Relaxed surfaces of CsMoO3F (I-42m)

Miller indices refer to the conventional cell with roughly a = 7.8 Å, c = 13.2 Å. A slab's termination, or an adsorbate's site, needn't be the most stable one. Unless it was free, the lattice is the bulk crystal's, which may come from another functional.

A (001) slab (8 Cs, 8 F, 8 Mo and 24 O atoms), relaxed in r2SCAN+rVV10 with the first 12 atoms held:
48
Lattice="7.7925 0 0 0 7.7925 0 0 0 29.4577" pbc="T T F"
O 1.921 1.921 13.327
F 5.781 2.011 13.295
F 2.011 5.781 13.295
O 5.871 5.871 13.327
Cs 0 0 14.729
Cs 3.896 0 14.729
Cs 0 3.896 14.729
Cs 3.896 3.896 14.729
O 5.871 1.921 16.13
O 1.921 5.871 16.13
F 2.011 2.011 16.163
F 5.781 5.781 16.163
Cs 0 0 8.585
Cs 3.896 3.896 8.791
F 1.891 1.891 9.609
O 5.853 1.94 9.576
O 1.94 5.853 9.576
F 5.902 5.902 9.609
Mo 6.04 1.753 11.292
Mo 1.753 6.04 11.292
O 5.867 0.001 11.468
O 7.792 1.925 11.468
O 3.894 1.97 11.455
O 1.97 3.894 11.455
O 5.822 3.899 11.455
O 3.899 5.822 11.455
O 0.001 5.867 11.468
O 1.925 7.792 11.468
Mo 2.138 2.138 11.62
Mo 5.655 5.655 11.62
Mo 5.644 2.149 17.836
Mo 2.149 5.644 17.836
O 1.952 -0.001 17.999
O 5.84 0.001 17.999
O 3.896 1.946 17.99
O -0.001 1.952 17.999
O 1.946 3.896 17.99
O 5.846 3.897 17.99
O 0.001 5.84 17.999
O 3.897 5.846 17.99
Mo 1.746 1.746 18.16
Mo 6.047 6.047 18.16
F 5.916 1.876 19.833
F 1.876 5.916 19.833
O 1.976 1.976 19.864
O 5.817 5.817 19.864
Cs 3.896 0 20.693
Cs 0 3.896 20.693

A (110) slab (8 Cs, 8 F, 8 Mo and 24 O atoms), relaxed in r2SCAN+rVV10 with the first 16 atoms held:
48
Lattice="8.5509 0 0 -1.4496 8.4271 0 0 0 27.5791" pbc="T T F"
O 5.165 1.062 12.405
O 6.93 3.157 12.405
O 0.171 5.27 12.404
O 1.937 7.366 12.404
Mo 1.174 6.216 13.507
F 4.647 3.289 13.7
O 7.479 0.903 13.751
Cs 1.775 2.107 13.79
O 2.479 5.117 13.828
Cs 5.326 6.32 13.79
F -0.353 7.503 13.879
Mo 6.174 2.003 14.072
O 5.171 1.056 15.175
O 6.937 3.152 15.175
O 0.165 5.276 15.174
O 1.93 7.37 15.174
O 1.751 5.366 7.289
F 0.067 7.779 7.929
Cs 1.345 2.42 8.33
Mo 1.199 6.392 8.544
O 2.572 7.053 9.356
O 5.583 0.812 9.739
O 7.379 3.091 9.656
O 0.361 5.385 9.672
O 2.994 0.92 10.569
O 6.513 5.381 10.856
Mo 4.557 0.218 10.969
Cs 3.793 4.127 11.015
Cs 6.968 8.414 11.015
F 0.964 3.176 11.131
Mo 7.632 4.07 11.06
F 4.25 7.035 11.285
F 0.7 2.822 16.294
F 4.514 7.389 16.448
Mo 2.632 8.283 16.519
Cs 3.417 4.2 16.564
Mo -0.443 4.431 16.61
Cs -1.207 8.341 16.564
O 2.963 1.168 16.723
O 6.545 5.133 17.01
O 0.583 5.025 17.84
O 5.361 1.171 17.907
O 2.379 7.304 17.923
O 7.572 2.84 18.223
Mo 6.2 2.178 19.035
Cs 4.896 6.633 19.249
F 5.067 3.565 19.65
O 6.751 1.152 20.29

A (001) slab (8 Cs, 8 F, 8 Mo and 24 O atoms), relaxed in r2SCAN+rVV10 with the first 22 atoms held:
48
Lattice="7.7925 0 0 0 7.7925 0 0 0 28.0562" pbc="T T F"
O 1.937 0.001 11.455
O 5.855 -0.001 11.455
O 0.001 1.937 11.455
O 3.897 1.959 11.464
O 1.959 3.897 11.464
O 5.834 3.896 11.464
O 3.896 5.834 11.464
O -0.001 5.855 11.455
Mo 2.148 2.148 11.621
Mo 5.645 5.645 11.621
O 1.921 1.921 13.327
F 5.781 2.011 13.295
F 2.011 5.781 13.295
O 5.871 5.871 13.327
Cs 0 0 14.729
Cs 3.896 0 14.729
Cs 0 3.896 14.729
Cs 3.896 3.896 14.729
O 5.871 1.921 16.13
O 1.921 5.871 16.13
F 2.011 2.011 16.163
F 5.781 5.781 16.163
Cs 3.896 3.896 8.838
Cs 0 0 8.861
Cs 3.896 0 8.948
Cs 0 3.896 8.948
F 1.946 1.946 9.463
F 5.847 5.847 9.463
O 5.812 1.981 9.598
O 1.981 5.812 9.598
Mo 6.006 1.787 11.381
Mo 1.787 6.006 11.381
O 1.967 0.001 17.901
O 0.001 1.967 17.901
Mo 5.633 2.159 17.9
Mo 2.159 5.633 17.9
O 7.791 5.826 17.901
O 5.826 7.791 17.901
O 3.872 1.988 17.989
O 1.988 3.872 17.989
O 5.804 3.921 17.989
O 3.921 5.804 17.989
Mo 1.748 1.748 18.225
Mo 6.044 6.044 18.225
F 6.008 1.785 19.691
F 1.785 6.008 19.691
O 1.878 1.878 19.898
O 5.915 5.915 19.898

A (101) slab (8 Cs, 8 F, 8 Mo and 24 O atoms), relaxed in r2SCAN+rVV10 with the first 18 atoms held:
48
Lattice="7.7925 0 0 -3.8962 7.6116 0 0 0 29.7695" pbc="T T F"
Mo 5.645 0.058 13.125
Cs 0 3.623 13.213
Cs 3.896 3.623 13.213
O -0.001 7.438 13.206
O 3.896 7.42 13.22
Mo -2.148 7.188 13.302
F 2.011 1.426 14.098
O 5.871 1.408 14.193
O -1.959 6.428 14.885
O 1.959 6.428 14.884
O 1.921 3.816 15.627
F 5.781 3.89 15.567
Mo 2.148 5.398 16.306
O 3.897 5.436 16.549
Cs 0 1.628 16.56
Cs 3.896 1.628 16.56
O 0.001 5.432 16.572
Mo -1.749 5.471 16.815
O 5.821 2.956 8.255
F 1.879 0.531 8.683
O 5.793 0.27 8.83
Mo 6.028 1.842 9.528
O 0.029 1.838 9.811
Cs -0.036 5.814 9.775
O 3.838 1.759 9.878
Cs 3.888 5.882 9.855
Mo 2.089 1.823 10.116
O 1.93 3.537 10.368
F 5.742 3.324 10.91
O 5.849 0.767 11.539
O 1.908 0.959 11.63
O -1.914 5.888 12.173
F 2.001 5.793 12.319
O -1.964 7.061 17.531
F 1.87 6.868 17.646
O 1.982 4.281 18.221
O -1.958 4.43 18.194
O 5.893 1.774 18.796
O 0.045 3.279 19.84
Mo 1.797 3.552 19.812
O 3.858 3.244 19.892
Cs 3.898 6.891 19.912
F 1.966 1.599 20.049
Mo 5.653 2.992 20.023
Cs 0.03 7.011 20.082
F -1.862 4.827 20.762
O 1.947 4.802 20.978
O 5.82 2.067 21.443

A (211) slab (16 Cs, 16 F, 16 Mo and 48 O atoms), relaxed in r2SCAN+rVV10 with the first 33 atoms held:
96
Lattice="8.5509 0 0 -2.101 13.7894 0 0 0 29.8317" pbc="T T F"
Mo -0.927 6.878 12.692
F 5.736 1.021 12.837
O 0.378 8.013 12.837
O -0.164 5.383 13.244
O 3.07 12.274 13.225
O 7.823 2.786 13.606
F 2.546 9.637 13.685
Mo 0.783 3.569 13.947
Mo 4.073 10.965 13.858
O 3.379 0.421 14.07
Cs 5 3.863 14.075
O 6.62 7.304 14.081
Cs -0.326 10.757 14.075
F 2.07 5.009 14.575
O 5.378 11.845 14.591
O 1.614 2.341 14.907
O 4.829 9.241 14.925
F -1.004 13.572 15.204
O 4.321 6.595 15.266
Cs 6.776 0.83 15.759
O -0.164 4.288 15.755
Cs 1.45 7.725 15.759
Mo 5.42 7.827 15.803
O 3.064 11.162 15.762
Mo 2.624 0.813 16.059
O 3.929 1.949 16.205
F 7.186 8.746 16.204
O 6.62 6.21 16.592
O 1.285 13.108 16.611
O 0.721 10.511 16.973
F 6.097 3.573 17.052
Mo 7.624 4.901 17.226
Mo 2.233 11.294 17.315
O 0.657 6.949 7.984
F 2.555 12.136 8.18
O 6.905 0.33 8.451
O 7.604 4.914 8.706
Cs 4.987 6.31 8.962
Cs -0.493 13.058 9.005
O 3.313 2.192 9.065
O 6.869 9.578 9.174
Mo 3.931 12.877 9.228
Mo 0.419 5.841 9.262
O 1.46 4.184 9.53
O 5.098 11.69 9.706
F 2.279 6.547 9.971
O 4.327 9.096 10.057
Cs 1.255 9.377 10.256
Mo 2.592 3.025 10.376
F 1.022 1.674 10.467
Cs 6.721 2.901 10.627
Mo 5.882 9.677 10.583
O 3.189 13.545 10.648
O -0.287 6.673 10.684
O 3.845 4.089 10.919
F -1.463 11.138 11.31
O 3.406 1.538 11.638
O 6.488 8.381 11.616
O 0.871 12.665 11.784
F 6.106 5.762 11.858
O 1.601 3.443 12.387
O 4.818 10.424 12.368
Mo 3.997 0.098 12.468
Cs 3.438 7.023 12.478
Cs -2.096 13.775 12.519
Cs 6.438 11.572 17.305
Cs 3.114 4.683 17.388
O 4.872 8.127 17.45
O 1.632 1.169 17.458
O 0.374 5.79 17.973
O -0.134 3.143 18.22
O 3.094 10.079 18.241
F 3.295 12.748 18.182
O 7.821 0.453 18.569
F 2.672 7.601 18.838
O 6.675 4.941 19.136
Mo 0.324 1.723 19.159
Cs -0.219 8.59 19.153
O 1.074 11.721 19.249
Cs 5.063 1.994 19.361
O 5.486 9.867 19.48
Mo 4.115 8.78 19.587
F 2.135 2.412 19.659
O -0.73 13.681 20.127
O 4.12 4.881 20.15
O 4.87 7.357 20.407
Mo 5.702 5.541 20.513
Mo 0.529 12.604 20.64
O 8.201 2.041 20.711
O 3.188 9.501 20.831
Cs 1.011 4.969 20.945
Cs 4.72 12.384 20.855
F 7.261 6.816 20.965
O 1.852 13.488 21.273
O 6.11 4.667 21.919
F -0.215 11.419 21.87
